Relaxed structures: R-3m Ba3Nb2O8(01-12) on Pn-3m Ag2O(110)

2 cells of Ba3Nb2O8(01-12) on 3 of Ag2O(110), with [01-1-1] along [1-11]; the film is strained by +3.5% and −3.6% in the plane and −0.4% along its normal. The learned potential PET-MAD placed the film on the substrate, for up to three pairs of terminations. DFT then relaxed up to 6 Å on each side of the interface, with the rest of the substrate held and the rest of the film rigid, and the same atoms of each slab alone.

The interface (84 Ag, 24 Ba, 16 Nb and 106 O atoms), relaxed in r2SCAN+rVV10:
230
Lattice="4.7286 6.6872 0 -9.4571 6.6872 0 0 0 56" pbc="T T F"
Ag -7.308 6.701 7.591
Ag -2.579 6.701 7.591
Ag 2.149 6.701 7.591
O -2.198 3.36 8.347
O -9.364 6.704 8.26
O -4.635 6.704 8.26
O 0.094 6.704 8.26
O -6.927 10.047 8.347
O -2.198 10.047 8.347
Ag -0.881 1.828 8.536
Ag -5.596 4.883 8.524
Ag -0.867 4.883 8.524
Ag -5.609 8.515 8.536
Ag -0.881 8.515 8.536
Ag -5.596 11.57 8.524
Ag -3.379 3.36 10.006
Ag 1.35 3.36 10.006
Ag -3.379 10.047 10.006
Ag -8.45 6.694 10.17
Ag -3.721 6.694 10.17
Ag 1.008 6.694 10.17
Ag -1.135 1.687 11.708
O -4.643 3.356 11.653
O 0.085 3.356 11.653
Ag -5.866 5.024 11.715
Ag -1.137 5.024 11.715
O -7.077 6.7 11.737
O -2.348 6.7 11.737
O 2.38 6.7 11.737
Ag -5.864 8.374 11.708
Ag -1.135 8.374 11.708
O -4.643 10.043 11.653
Ag -5.866 11.711 11.715
Ag -3.546 3.344 13.39
Ag 1.182 3.344 13.39
Ag -8.275 6.687 13.39
Ag -3.546 6.687 13.39
Ag 1.182 6.687 13.39
Ag -3.546 10.031 13.39
O 0 0 15.062
Ag -1.182 1.672 15.062
O -2.364 3.344 15.062
O 2.364 3.344 15.062
Ag -5.911 5.015 15.062
Ag -1.182 5.015 15.062
Ag 3.546 5.015 15.062
O -4.729 6.687 15.062
O 0 6.687 15.062
Ag -5.911 8.359 15.062
Ag -1.182 8.359 15.062
O -2.364 10.031 15.062
Ag -3.546 3.344 16.733
Ag 1.182 3.344 16.733
Ag -8.275 6.687 16.733
Ag -3.546 6.687 16.733
Ag 1.182 6.687 16.733
Ag -3.546 10.031 16.733
Ag -1.182 1.672 18.405
O -4.729 3.344 18.405
O 0 3.344 18.405
Ag -5.911 5.015 18.405
Ag -1.182 5.015 18.405
Ag 3.546 5.015 18.405
O -7.093 6.687 18.405
O -2.364 6.687 18.405
O 2.364 6.687 18.405
Ag -5.911 8.359 18.405
Ag -1.182 8.359 18.405
O -4.729 10.031 18.405
Ag -3.546 3.344 20.077
Ag 1.182 3.344 20.077
Ag -8.275 6.687 20.077
Ag -3.546 6.687 20.077
Ag 1.182 6.687 20.077
Ag -3.546 10.031 20.077
O 0 0 21.749
Ag -1.182 1.672 21.749
O -2.364 3.344 21.749
O 2.364 3.344 21.749
Ag -5.911 5.015 21.749
Ag -1.182 5.015 21.749
Ag 3.546 5.015 21.749
O -4.729 6.687 21.749
O 0 6.687 21.749
Ag -5.911 8.359 21.749
Ag -1.182 8.359 21.749
O -2.364 10.031 21.749
Ag -3.546 3.344 23.421
Ag 1.182 3.344 23.421
Ag -8.275 6.687 23.421
Ag -3.546 6.687 23.421
Ag 1.182 6.687 23.421
Ag -3.546 10.031 23.421
Ag -1.145 1.586 24.894
Ag -1.342 5.039 24.873
Ag -5.967 5.077 24.864
O -6.874 6.926 24.899
O -0.261 9.949 24.895
O -0.107 3.381 24.976
O 2.512 6.493 24.97
Ag -1.496 8.322 25.107
Ag -5.604 8.566 25.121
Ag -5.598 11.608 25.157
O -2.642 6.62 25.269
O -4.201 10.083 25.48
Ag -3.596 3.353 26.416
Ag 1.089 6.85 26.442
Ag -8.188 6.73 26.5
Ag 1.047 3.559 26.684
Ag -4.123 6.558 26.765
Ag -6.039 4.363 27.57
Ag -4.006 10.155 27.627
Ag -1.027 1.741 27.807
Ag -1.368 5.34 27.768
O -2.261 3.493 27.923
O -0.307 7.165 27.944
Ag -2.114 8.34 28.002
Ag -6.391 8.522 28.049
Ag 3.359 5.27 28.142
O -5.657 6.571 28.223
O -9.312 6.688 28.203
O 2.095 3.62 28.466
Ag 0.832 6.049 29.302
Ag -4.119 7.122 29.57
O -3.747 10.167 29.683
Ag 0.329 3.261 29.815
O -1.055 10.673 29.753
O 2.823 7.868 30.011
Ba -7.669 6.157 30.181
Ba -3.282 3.412 30.286
O -2.553 7.782 30.771
O 1.758 5.109 30.998
Nb -2.031 9.613 30.987
Nb 2.775 6.652 31.378
O -0.953 3.637 31.673
O -5.623 7.072 31.685
Ba -5.541 9.875 31.836
O -5.038 12.69 31.92
O -0.51 9.134 31.977
O -7.926 8.626 32.132
O -3.273 5.156 32.25
Ba -0.835 6.386 32.267
O -2.922 10.618 32.27
O 1.821 7.43 32.725
Nb 0.245 2.973 32.962
Nb -4.508 6.327 32.972
O 0.891 4.399 33.939
O -3.678 7.656 33.939
Ba -3.421 3.013 34.029
Ba -8.107 6.387 33.999
O -0.629 1.871 34.159
O -5.504 5.31 34.165
O -5.129 10.777 34.509
O -0.377 7.505 34.606
Ba -2.317 9.671 34.818
Ba 2.388 6.26 35.026
O -2.104 4.954 35.167
O -6.882 8.288 35.267
Nb -1.128 6.353 35.862
Nb -5.857 9.697 35.862
O 4.474 6.783 36.583
O 2.163 8.428 36.575
O -0.254 10.126 36.583
O -2.565 11.772 36.575
Ba -0.028 2.879 36.763
Ba -4.757 6.223 36.763
O 2.506 4.026 36.939
O -2.223 7.37 36.939
O 0.183 5.661 36.954
O -4.545 9.005 36.954
Nb -3.658 2.751 37.663
Nb -8.387 6.095 37.663
O -2.683 4.125 38.434
O -7.412 7.469 38.434
Ba 2.267 6.125 38.649
Ba -2.461 9.468 38.649
O 0.287 8.325 38.923
O -4.442 11.668 38.923
O 0.669 3.866 39.26
O -4.059 7.209 39.26
Ba -1.32 6.072 39.532
Ba -6.048 9.415 39.532
O -1.106 1.389 39.744
O -5.834 4.733 39.744
Nb -0.125 2.757 40.518
Nb -4.853 6.101 40.518
O 3.167 4.832 41.231
O 0.749 6.53 41.239
O -1.562 8.175 41.231
O -3.979 9.873 41.239
Ba 0.975 9.313 41.42
Ba -3.753 12.657 41.42
O 1.187 2.065 41.611
O -1.22 3.773 41.596
O -3.542 5.408 41.611
O -5.948 7.117 41.596
Nb 2.074 5.842 42.319
Nb -2.655 9.185 42.319
O 3.058 7.243 43.006
O -1.671 10.586 43.006
Ba -1.454 5.873 43.25
Ba -6.183 9.217 43.25
O 1.361 4.7 43.622
O -3.367 8.044 43.622
O -3.246 3.654 43.94
O -7.975 6.998 43.94
Ba -0.367 2.448 44.199
Ba -5.096 5.791 44.199
O 0.033 7.729 44.357
O -4.695 11.072 44.357
Nb 0.805 9.178 45.218
Nb -3.924 12.521 45.218
O -0.906 4.681 45.614
O -5.635 8.025 45.614
Ba 1.702 5.807 46.032
Ba -3.027 9.15 46.032
O -2.476 1.85 46.166
O -7.204 5.193 46.166
O 4.324 6.806 46.232
O -0.404 10.15 46.232
O 1.451 3.092 46.575
O -3.277 6.435 46.575
Nb -1.661 5.567 47.07
Nb -6.389 8.91 47.07
O -0.291 6.694 47.511
O -5.019 10.038 47.511
Ba -0.615 2.162 47.873
Ba -5.344 5.505 47.873
O -2.02 4.298 48.357
O -6.749 7.641 48.357

The strained slab of R-3m Ba3Nb2O8(01-12) alone (24 Ba, 16 Nb and 64 O atoms), relaxed in r2SCAN+rVV10:
104
Lattice="4.7286 6.6872 0 -9.4571 6.6872 0 0 0 32" pbc="T T F"
O 2.902 7.878 6.734
O -1.915 11.236 6.713
Ba -3.215 3.329 7.213
Ba -7.995 6.689 7.208
O 1.158 5.511 7.564
O -3.541 8.81 7.593
Nb 2.527 6.621 8.022
Nb -2.202 9.97 8.015
O -0.575 9.108 8.489
O -5.328 12.419 8.521
O 1.279 2.04 8.84
O -3.455 5.37 8.839
O -1.371 3.656 8.95
O -6.114 6.98 8.942
Ba -0.84 6.403 9.085
Ba -5.553 9.719 9.101
O 1.793 7.519 9.473
O -2.934 10.845 9.482
Nb 0.089 3.008 9.873
Nb -4.649 6.341 9.865
O 0.886 4.447 10.726
O -3.859 7.785 10.72
Ba -3.449 3.062 10.897
Ba -8.172 6.396 10.898
O -0.586 1.848 11.152
O -5.32 5.187 11.151
O -0.44 7.499 11.492
O -5.16 10.842 11.497
Ba 2.37 6.317 11.831
Ba -2.366 9.654 11.836
O -2.138 4.959 12.081
O -6.865 8.305 12.072
Nb -1.16 6.35 12.781
Nb -5.888 9.693 12.781
O 4.442 6.779 13.503
O 2.131 8.425 13.495
O -0.286 10.122 13.503
O -2.597 11.768 13.495
Ba -0.06 2.875 13.683
Ba -4.789 6.219 13.683
O 2.474 4.023 13.859
O 0.151 5.657 13.874
O -2.255 7.366 13.859
O -4.577 9.001 13.874
Nb -3.69 2.747 14.583
Nb -8.419 6.091 14.583
O -2.715 4.122 15.353
O -7.443 7.465 15.353
Ba 2.236 6.121 15.569
Ba -2.493 9.465 15.569
O 0.255 8.321 15.843
O -4.474 11.665 15.843
O 0.637 3.862 16.18
O -4.091 7.205 16.18
Ba -1.352 6.068 16.452
Ba -6.08 9.411 16.452
O -1.138 1.385 16.664
O -5.866 4.729 16.664
Nb -0.157 2.753 17.438
Nb -4.885 6.097 17.438
O 3.135 4.828 18.151
O 0.717 6.526 18.159
O -1.594 8.172 18.151
O -4.011 9.87 18.159
Ba 0.943 9.31 18.34
Ba -3.785 12.653 18.34
O 1.155 2.061 18.53
O -1.252 3.77 18.515
O -3.574 5.404 18.53
O -5.98 7.113 18.515
Nb 2.042 5.838 19.239
Nb -2.687 9.182 19.239
O 3.026 7.239 19.926
O -1.703 10.583 19.926
Ba -1.486 5.869 20.17
Ba -6.215 9.213 20.17
O 1.329 4.697 20.542
O -3.399 8.04 20.542
O -3.278 3.65 20.86
O -8.007 6.994 20.86
Ba -0.399 2.444 21.119
Ba -5.128 5.788 21.119
O 0.001 7.725 21.277
O -4.727 11.069 21.277
Nb 0.773 9.174 22.137
Nb -3.956 12.518 22.137
O -0.938 4.677 22.534
O -5.667 8.021 22.534
Ba 1.67 5.803 22.951
Ba -3.059 9.146 22.951
O -2.508 1.846 23.086
O -7.236 5.189 23.086
O 4.292 6.802 23.152
O -0.436 10.146 23.152
O 1.419 3.088 23.495
O -3.309 6.431 23.495
Nb -1.693 5.563 23.99
Nb -6.421 8.907 23.99
O -0.323 6.691 24.431
O -5.051 10.034 24.431
Ba -0.647 2.158 24.793
Ba -5.376 5.502 24.793
O -2.052 4.294 25.277
O -6.78 7.638 25.277
